Relaxed structures: P63/mmc PtSb(10-11) on Cmcm TaB(001)

4 cells of PtSb(10-11) on 8 of TaB(001), with [1-210] along [010]; the film is strained by +4.1% and −0.7% in the plane and −1.5% along its normal. The learned potential PET-MAD placed the film on the substrate, for up to three pairs of terminations. DFT then relaxed up to 6 Å on each side of the interface, with the rest of the substrate held and the rest of the film rigid, and the same atoms of each slab alone.

The interface (64 B, 32 Pt, 32 Sb and 64 Ta atoms), relaxed in r2SCAN+rVV10:
192
Lattice="0 8.6635 0 -13.0914 0 0 0 0 36" pbc="T T F"
Ta -9.818 1.196 6.554
Ta -6.546 1.196 6.554
Ta -3.273 1.196 6.554
Ta 0 1.196 6.554
B -9.817 3.909 6.61
B -6.545 3.909 6.61
B -3.272 3.909 6.61
B 0.001 3.909 6.61
Ta -11.455 5.528 6.554
Ta -8.182 5.528 6.554
Ta -4.909 5.528 6.554
Ta -1.636 5.528 6.554
B -11.454 8.241 6.61
B -8.181 8.241 6.61
B -4.908 8.241 6.61
B -1.635 8.241 6.61
Ta -11.454 3.066 8.044
Ta -8.181 3.066 8.044
Ta -4.908 3.066 8.044
Ta -1.635 3.066 8.044
Ta -9.818 7.398 8.044
Ta -6.545 7.398 8.044
Ta -3.272 7.398 8.044
Ta 0.001 7.398 8.044
B -11.456 0.549 8.122
B -8.183 0.549 8.122
B -4.91 0.549 8.122
B -1.637 0.549 8.122
B -9.819 4.881 8.122
B -6.546 4.881 8.122
B -3.273 4.881 8.122
B -0.001 4.881 8.122
Ta -9.819 1.261 9.669
Ta -6.546 1.261 9.669
Ta -3.273 1.261 9.669
Ta 0 1.261 9.669
B -9.819 3.812 9.677
B -6.546 3.812 9.677
B -3.273 3.812 9.677
B 0 3.812 9.677
Ta -11.455 5.593 9.669
Ta -8.183 5.593 9.669
Ta -4.91 5.593 9.669
Ta -1.637 5.593 9.669
B -11.455 8.144 9.677
B -8.182 8.144 9.677
B -4.91 8.144 9.677
B -1.637 8.144 9.677
B -11.455 0.522 11.243
B -8.182 0.522 11.243
B -4.909 0.522 11.243
B -1.636 0.522 11.243
Ta -11.455 3.071 11.243
Ta -8.182 3.071 11.243
Ta -4.909 3.071 11.243
Ta -1.636 3.071 11.243
B -9.819 4.854 11.243
B -6.546 4.854 11.243
B -3.273 4.854 11.243
B 0 4.854 11.243
Ta -9.819 7.402 11.243
Ta -6.546 7.402 11.243
Ta -3.273 7.402 11.243
Ta 0 7.402 11.243
Ta -13.088 1.26 12.822
Ta -9.814 1.261 12.817
Ta -6.547 1.261 12.816
Ta -3.278 1.261 12.819
B -13.088 3.816 12.817
B -9.814 3.818 12.819
B -6.544 3.817 12.82
B -3.277 3.815 12.82
Ta -11.45 5.594 12.82
Ta -8.181 5.593 12.813
Ta -4.909 5.594 12.819
Ta -1.64 5.592 12.822
B -11.451 8.148 12.819
B -4.914 8.149 12.814
B -1.64 8.148 12.818
B -8.183 8.15 12.819
B -11.441 0.527 14.398
B -8.184 0.53 14.396
B -4.921 0.525 14.384
B -1.641 0.522 14.393
Ta -11.441 3.079 14.402
Ta -8.177 3.078 14.402
Ta -4.917 3.082 14.407
Ta -1.638 3.079 14.396
B -13.09 4.857 14.393
B -9.806 4.856 14.386
B -6.543 4.862 14.389
B -3.283 4.857 14.404
Ta -9.814 7.412 14.403
Ta -6.553 7.409 14.401
Ta -3.286 7.407 14.405
Ta 0.001 7.41 14.4
Ta -13.071 1.274 15.976
Ta -9.803 1.272 15.989
Ta -6.552 1.276 15.976
Ta -3.292 1.279 15.98
B -9.802 3.798 15.993
B -6.534 3.786 15.999
B -3.266 3.783 15.988
B -0.002 3.806 15.958
Ta -11.44 5.613 15.99
Ta -8.171 5.611 15.964
Ta -4.91 5.609 16.003
Ta -1.657 5.617 15.989
B -11.456 8.122 15.991
B -8.19 8.135 16.006
B -4.923 8.13 15.963
B -1.64 8.129 15.965
B -1.637 0.536 17.434
B -0.011 4.884 17.441
B -11.476 0.53 17.512
B -8.156 0.507 17.537
B -4.889 0.5 17.462
Ta -1.606 3.05 17.529
Ta -11.469 3.111 17.544
B -6.574 4.817 17.468
B -3.234 4.835 17.508
B -9.842 4.859 17.474
Ta -6.538 7.433 17.539
Ta -0.018 7.405 17.527
Ta -8.173 3.059 17.554
Ta -4.883 3.091 17.588
Ta -9.832 7.419 17.55
Ta -3.278 7.457 17.557
Pt -8.242 5.5 18.838
Pt -9.704 1.287 18.907
Pt -6.42 1.265 18.903
Pt -5.191 5.625 18.972
Pt -3.038 3.91 19.536
Pt -0.028 3.995 19.451
Pt -1.558 8.559 19.503
Pt -11.773 8.284 19.614
Sb -10.227 3.786 20.107
Sb -3.77 1.426 20.188
Sb -2.976 6.417 20.348
Sb -6.564 3.628 20.367
Sb -9.308 7.534 20.428
Sb -6.296 7.732 20.56
Sb -0.051 1.722 20.699
Sb -13.001 6.259 20.728
Pt -10.61 1.504 21.733
Pt -4.085 3.47 22.031
Pt -10.572 5.825 22.059
Pt -4.043 8.009 22.137
Sb -8.33 1.464 23.119
Pt -6.6 3.561 23.122
Sb -1.72 3.659 23.178
Sb -8.22 5.747 23.244
Pt -6.561 7.891 23.254
Sb -1.66 8.046 23.275
Pt -12.993 1.551 23.379
Pt -13.043 5.933 23.37
Sb -11.215 3.635 23.605
Sb -4.701 5.724 23.599
Sb -11.192 8.048 23.601
Sb -4.817 1.461 23.673
Pt -2.178 1.475 24.868
Pt -8.724 3.641 24.868
Pt -2.178 5.807 24.868
Pt -8.724 7.973 24.868
Sb -12.848 1.474 26.193
Sb -6.303 3.64 26.193
Sb -12.848 5.806 26.193
Sb -6.303 7.971 26.193
Pt -4.505 1.476 26.376
Pt -11.051 3.642 26.376
Pt -4.505 5.807 26.376
Pt -11.051 7.973 26.376
Sb -9.283 1.475 26.519
Sb -2.737 3.64 26.519
Sb -9.283 5.806 26.519
Sb -2.737 7.972 26.519
Pt -6.845 1.47 27.854
Pt -0.299 3.635 27.854
Pt -6.845 5.801 27.854
Pt -0.299 7.967 27.854
Pt -9.335 1.466 29.11
Sb -4.362 1.467 29.127
Sb -10.908 3.633 29.127
Pt -2.79 3.631 29.11
Pt -9.335 5.797 29.11
Sb -4.362 5.798 29.127
Sb -10.908 7.964 29.127
Pt -2.79 7.963 29.11
Sb -1.067 1.471 29.492
Sb -7.612 3.637 29.492
Sb -1.067 5.803 29.492
Sb -7.612 7.968 29.492

The strained slab of P63/mmc PtSb(10-11) alone (32 Pt and 32 Sb atoms), relaxed in r2SCAN+rVV10:
64
Lattice="0 8.6635 0 -13.0914 0 0 0 0 23.04" pbc="T T F"
Sb -3.065 5.991 6.525
Sb -9.61 7.933 6.524
Pt -5.845 1.47 6.564
Pt -12.394 3.787 6.558
Sb -3.403 1.55 7.202
Sb -9.955 3.707 7.207
Pt -8.414 1.444 7.518
Pt -1.869 3.816 7.518
Sb -0.117 1.623 7.645
Sb -6.667 3.634 7.648
Pt -8.286 5.848 7.612
Pt -1.739 8.075 7.612
Pt -5.291 5.829 7.711
Sb -0.137 5.916 7.676
Sb -6.682 8.004 7.674
Pt -11.835 8.088 7.711
Pt -10.679 1.7 9.011
Pt -4.135 3.552 9.008
Pt -10.7 5.789 9.002
Pt -4.155 8.126 9
Sb -8.303 1.527 10.223
Sb -1.759 3.726 10.222
Sb -8.305 5.864 10.276
Sb -1.76 8.052 10.276
Pt -13.077 1.655 10.361
Pt -6.529 3.597 10.365
Pt -13.081 5.846 10.382
Pt -6.535 8.07 10.381
Sb -4.767 5.844 10.54
Sb -11.313 8.072 10.541
Sb -4.698 1.511 10.622
Sb -11.245 3.741 10.624
Pt -2.241 1.543 11.887
Pt -8.787 3.709 11.887
Pt -2.241 5.875 11.887
Pt -8.787 8.041 11.887
Sb -12.912 1.542 13.211
Sb -6.366 3.708 13.211
Sb -12.912 5.874 13.211
Sb -6.366 8.04 13.211
Pt -4.569 1.544 13.395
Pt -11.115 3.71 13.395
Pt -4.569 5.875 13.395
Pt -11.115 8.041 13.395
Sb -9.346 1.543 13.538
Sb -2.801 3.708 13.538
Sb -9.346 5.874 13.538
Sb -2.801 8.04 13.538
Pt -6.908 1.538 14.872
Pt -0.362 3.704 14.872
Pt -6.908 5.869 14.872
Pt -0.362 8.035 14.872
Pt -9.399 1.534 16.128
Sb -4.426 1.535 16.146
Sb -10.972 3.701 16.146
Pt -2.853 3.699 16.128
Pt -9.399 5.865 16.128
Sb -4.426 5.867 16.146
Sb -10.972 8.032 16.146
Pt -2.853 8.031 16.128
Sb -1.13 1.539 16.511
Sb -7.676 3.705 16.511
Sb -1.13 5.871 16.511
Sb -7.676 8.036 16.511

The interface (64 B, 32 Pt, 32 Sb and 64 Ta atoms), relaxed in r2SCAN+rVV10:
192
Lattice="0 8.6635 0 -13.0914 0 0 0 0 36" pbc="T T F"
Ta -9.818 1.196 6.519
Ta -6.546 1.196 6.519
Ta -3.273 1.196 6.519
Ta 0 1.196 6.519
Ta -11.455 5.528 6.519
Ta -8.182 5.528 6.519
Ta -4.909 5.528 6.519
Ta -1.636 5.528 6.519
B -9.817 3.909 6.575
B -6.545 3.909 6.575
B -3.272 3.909 6.575
B 0.001 3.909 6.575
B -11.454 8.241 6.575
B -8.181 8.241 6.575
B -4.908 8.241 6.575
B -1.635 8.241 6.575
Ta -11.454 3.066 8.009
Ta -8.181 3.066 8.009
Ta -4.908 3.066 8.009
Ta -1.635 3.066 8.009
Ta -9.818 7.398 8.009
Ta -6.545 7.398 8.009
Ta -3.272 7.398 8.009
Ta 0.001 7.398 8.009
B -11.456 0.549 8.087
B -8.183 0.549 8.087
B -4.91 0.549 8.087
B -1.637 0.549 8.087
B -9.819 4.881 8.087
B -6.546 4.881 8.087
B -3.273 4.881 8.087
B -0.001 4.881 8.087
Ta -9.819 1.261 9.634
Ta -6.546 1.261 9.634
Ta -3.273 1.261 9.634
Ta 0 1.261 9.634
B -9.819 3.812 9.642
B -6.546 3.812 9.642
B -3.273 3.812 9.642
B 0 3.812 9.642
Ta -11.455 5.593 9.634
Ta -8.183 5.593 9.634
Ta -4.91 5.593 9.634
Ta -1.637 5.593 9.634
B -11.455 8.144 9.642
B -8.182 8.144 9.642
B -4.91 8.144 9.642
B -1.637 8.144 9.642
B -11.455 0.522 11.207
B -8.182 0.522 11.207
B -4.909 0.522 11.207
B -1.636 0.522 11.207
Ta -11.455 3.071 11.207
Ta -8.182 3.071 11.207
Ta -4.909 3.071 11.207
Ta -1.636 3.071 11.207
B -9.819 4.854 11.207
B -6.546 4.854 11.207
B -3.273 4.854 11.207
B 0 4.854 11.207
Ta -9.819 7.402 11.207
Ta -6.546 7.402 11.207
Ta -3.273 7.402 11.207
Ta 0 7.402 11.207
Ta -13.09 1.265 12.78
Ta -9.818 1.261 12.785
Ta -6.548 1.262 12.787
Ta -3.275 1.265 12.782
B -9.823 3.818 12.778
B -6.542 3.815 12.782
B -3.274 3.818 12.787
B -0.002 3.818 12.782
Ta -11.456 5.595 12.782
Ta -8.181 5.588 12.786
Ta -4.912 5.596 12.791
Ta -1.637 5.598 12.777
B -11.453 8.149 12.773
B -8.183 8.145 12.784
B -4.911 8.15 12.775
B -1.635 8.152 12.777
B -11.446 0.523 14.345
B -4.912 0.524 14.349
B -0.007 4.861 14.347
B -8.186 0.51 14.359
B -1.637 0.536 14.352
Ta -11.461 3.085 14.364
Ta -8.187 3.078 14.36
Ta -4.905 3.086 14.374
Ta -1.636 3.084 14.361
B -9.822 4.86 14.355
B -6.541 4.856 14.372
B -3.269 4.862 14.356
Ta -13.089 7.414 14.357
Ta -9.822 7.402 14.366
Ta -6.545 7.404 14.368
Ta -3.271 7.41 14.355
Ta -13.052 1.29 15.935
Ta -9.819 1.256 15.938
Ta -6.559 1.268 15.945
B -9.832 3.799 15.912
B -6.551 3.781 15.939
Ta -1.634 5.612 15.931
B -11.438 8.119 15.921
B -4.914 8.132 15.909
B -1.629 8.158 15.913
Ta -3.298 1.287 15.951
B -3.253 3.776 15.983
B -0.017 3.777 15.961
Ta -11.483 5.609 15.963
Ta -8.175 5.604 15.958
Ta -4.886 5.596 15.99
B -8.203 8.084 15.961
B -11.458 0.495 17.421
B -4.91 0.516 17.43
B -1.627 0.568 17.396
B -13.078 4.845 17.422
B -3.237 4.848 17.448
B -9.833 4.851 17.385
Ta -3.253 7.476 17.445
B -8.157 0.449 17.451
Ta -1.623 3.001 17.541
Ta -11.446 3.124 17.533
Ta -8.211 3.063 17.461
Ta -4.94 3.105 17.544
B -6.56 4.824 17.467
Ta -6.504 7.435 17.492
Ta -0.019 7.499 17.468
Ta -9.859 7.399 17.569
Pt -1.52 5.534 18.797
Sb -9.975 1.36 19.178
Pt -1.463 0.669 19.553
Pt -6.934 3.78 19.613
Sb -9.495 4.923 19.647
Pt -8.129 8.161 19.598
Sb -5.991 1.24 19.665
Sb -3.35 3.116 19.881
Sb -0.026 3.12 19.961
Sb -6.172 6.208 19.989
Sb -12.847 7.245 20.134
Sb -3.23 7.339 20.121
Pt -10.318 7.087 20.996
Pt -10.554 3.03 21.208
Pt -3.848 0.936 21.439
Pt -3.728 5.201 21.564
Sb -7.985 3.15 22.224
Sb -8.071 7.57 22.39
Sb -1.364 0.886 22.488
Pt -6.313 5.521 22.546
Pt -6.291 1.085 22.674
Pt -12.813 3.073 22.731
Sb -1.378 5.242 22.696
Pt -12.633 7.354 22.75
Sb -10.963 0.897 22.908
Sb -4.52 3.119 23.036
Sb -10.951 5.186 22.96
Sb -4.509 7.485 23.069
Pt -8.495 5.155 24.118
Pt -8.51 0.903 24.195
Pt -1.967 3.038 24.23
Pt -1.926 7.44 24.214
Sb -6.038 0.905 25.48
Sb -12.584 3.071 25.48
Sb -6.038 5.237 25.48
Sb -12.584 7.403 25.48
Pt -10.792 0.903 25.707
Pt -4.247 3.069 25.707
Pt -10.792 5.235 25.707
Pt -4.247 7.401 25.707
Sb -2.475 0.902 25.86
Sb -9.02 3.068 25.86
Sb -2.475 5.234 25.86
Sb -9.02 7.4 25.86
Pt -0.065 0.905 27.112
Pt -6.611 3.071 27.112
Pt -0.065 5.237 27.112
Pt -6.611 7.403 27.112
Sb -10.626 0.893 28.408
Sb -4.08 3.059 28.408
Sb -10.626 5.225 28.408
Sb -4.08 7.391 28.408
Pt -2.352 0.888 28.578
Pt -8.898 3.054 28.578
Pt -2.352 5.22 28.578
Pt -8.898 7.386 28.578
Sb -7.335 0.89 28.979
Sb -0.789 3.056 28.979
Sb -7.335 5.222 28.979
Sb -0.789 7.388 28.979
Pt -4.88 0.893 29.53
Pt -11.426 3.059 29.53
Pt -4.88 5.225 29.53
Pt -11.426 7.391 29.53

The strained slab of P63/mmc PtSb(10-11) alone (32 Pt and 32 Sb atoms), relaxed in r2SCAN+rVV10:
64
Lattice="0 8.6635 0 -13.0914 0 0 0 0 23.04" pbc="T T F"
Sb -9.64 0.911 6.571
Sb -3.094 3.077 6.571
Sb -9.64 5.243 6.571
Sb -3.094 7.409 6.571
Sb -6.371 0.912 6.888
Sb -12.917 3.078 6.888
Sb -6.371 5.244 6.888
Sb -12.917 7.41 6.888
Pt -1.406 0.912 6.972
Pt -7.952 3.078 6.972
Pt -1.406 5.244 6.973
Pt -7.952 7.41 6.972
Pt -3.913 0.909 8.2
Pt -10.459 3.076 8.2
Pt -3.913 5.241 8.2
Pt -10.459 7.407 8.2
Pt -6.292 0.913 9.649
Sb -1.5 0.912 9.575
Pt -12.838 3.078 9.649
Sb -8.046 3.078 9.575
Pt -6.292 5.245 9.649
Sb -1.5 5.243 9.575
Pt -12.838 7.411 9.649
Sb -8.046 7.409 9.575
Sb -11.04 0.911 9.846
Sb -4.494 3.077 9.846
Sb -11.04 5.243 9.846
Sb -4.494 7.409 9.846
Pt -8.567 0.911 11.202
Pt -2.021 3.077 11.203
Pt -8.567 5.243 11.202
Pt -2.021 7.409 11.203
Sb -6.104 0.914 12.448
Sb -12.649 3.08 12.448
Sb -6.104 5.245 12.448
Sb -12.649 7.411 12.448
Pt -10.858 0.912 12.675
Pt -4.312 3.078 12.675
Pt -10.858 5.244 12.675
Pt -4.312 7.409 12.675
Sb -2.54 0.911 12.828
Sb -9.086 3.077 12.828
Sb -2.54 5.243 12.828
Sb -9.086 7.409 12.828
Pt -0.131 0.914 14.079
Pt -6.676 3.08 14.079
Pt -0.131 5.246 14.079
Pt -6.676 7.412 14.079
Sb -10.691 0.902 15.376
Sb -4.146 3.068 15.376
Sb -10.691 5.233 15.376
Sb -4.146 7.399 15.376
Pt -2.418 0.897 15.546
Pt -8.963 3.063 15.546
Pt -2.418 5.229 15.546
Pt -8.963 7.395 15.546
Sb -7.4 0.899 15.947
Sb -0.854 3.065 15.947
Sb -7.4 5.231 15.947
Sb -0.854 7.397 15.947
Pt -4.945 0.902 16.498
Pt -11.491 3.068 16.498
Pt -4.945 5.234 16.498
Pt -11.491 7.399 16.498
